Computed properties of La2Ir3Ga (R-3m)

This crystal was derived from Y2Ir3Ga (R-3m; itself a constructed crystal) by replacing Y by La.

r2SCAN: meta-GGA DFT (our DFT code), gave the structure
PBEsol: plane-wave DFT (our DFT code), relaxed for itself

Computing times, on virtual CPUs of a shared Intel Xeon server
Method | k-points | One run
r2SCAN (our DFT code) | 9×9×9 | 2.3 min on 1 CPU
PBEsol (our DFT code) | 9×9×9 | 81 s on 1 CPU
SCAN+rVV10 (VASP) | 9×9×9 | not given
r2SCAN+rVV10 (VASP) | 9×9×9 | not given
HSE06 (our DFT code) | 7×7×7 | 2 min on 6 CPUs
HISS (our DFT code) | 7×7×7 | 2.5 min on 6 CPUs
One run is the wall time to compute the 6-atom cell from scratch, at fixed geometry with those k-points, plus any analysis of its bands, orbitals and charges, which differs between methods.

The plasma energy is the unscreened one, from the bands' slopes on the Fermi surface, which was sampled on a fine grid of its own, and not on the k-mesh. It is not the plasmon's energy, which is shifted by transitions between bands. Among metals that have been measured, Drude fits to optical data mostly come within 10% of such values for simple and noble metals. They are up to about 40% lower for transition metals and their compounds, and lower still for strongly correlated ones. The mean over directions is a root mean square. Spin-orbit coupling can matter with Ir: in tests on metals with 5d elements, it lowered the plasma energy by 5% typically and 17% at most. The resistivity is only the part that phonons cause in a perfect, ordered crystal, by the Boltzmann equation with harmonic phonons and no thermal expansion. In tests, half of 74 compounds measured 1.1 to 2 times r2SCAN's value, or 1.2 to 2.1 times PBEsol's, in part from their defects. A quarter measured more, carbides often several times as much, and a few about a third less than was computed. Spin-orbit coupling is left out, and can matter with Ir: in tests with Ta, W, Re, Ir and Pt, leaving it out put the resistivity 4 to 36% low. The mean over directions is the inverse of the mean conductivity, and is near a polycrystal's value.

data_La2Ir3Ga
_symmetry_space_group_name_H-M 'R-3m'
_symmetry_Int_Tables_number 166
_cell_length_a 5.708
_cell_length_b 5.708
_cell_length_c 12.219
_cell_angle_alpha 90
_cell_angle_beta 90
_cell_angle_gamma 120
loop_
_atom_site_label
_atom_site_fract_x
_atom_site_fract_y
_atom_site_fract_z
Ga1 0 0 0
La1 0 0 0.3715
Ir1 0 0.5 0.5

Method | Formation energy (eV/atom) | Volume per atom (Å³) | Resistivity from phonons at 300 K (mean over directions), in μΩ cm | Drude plasma energy (mean over directions), in eV
r2SCAN | −0.802 | 19.15 | 33.0 | 3.61
PBEsol | −0.720 | 18.63 | 34.7 | 3.51

It has no band gap in r2SCAN. It has none in HSE06 or HISS either.

At 0 K, r2SCAN finds no imaginary vibration in a supercell of 48 atoms.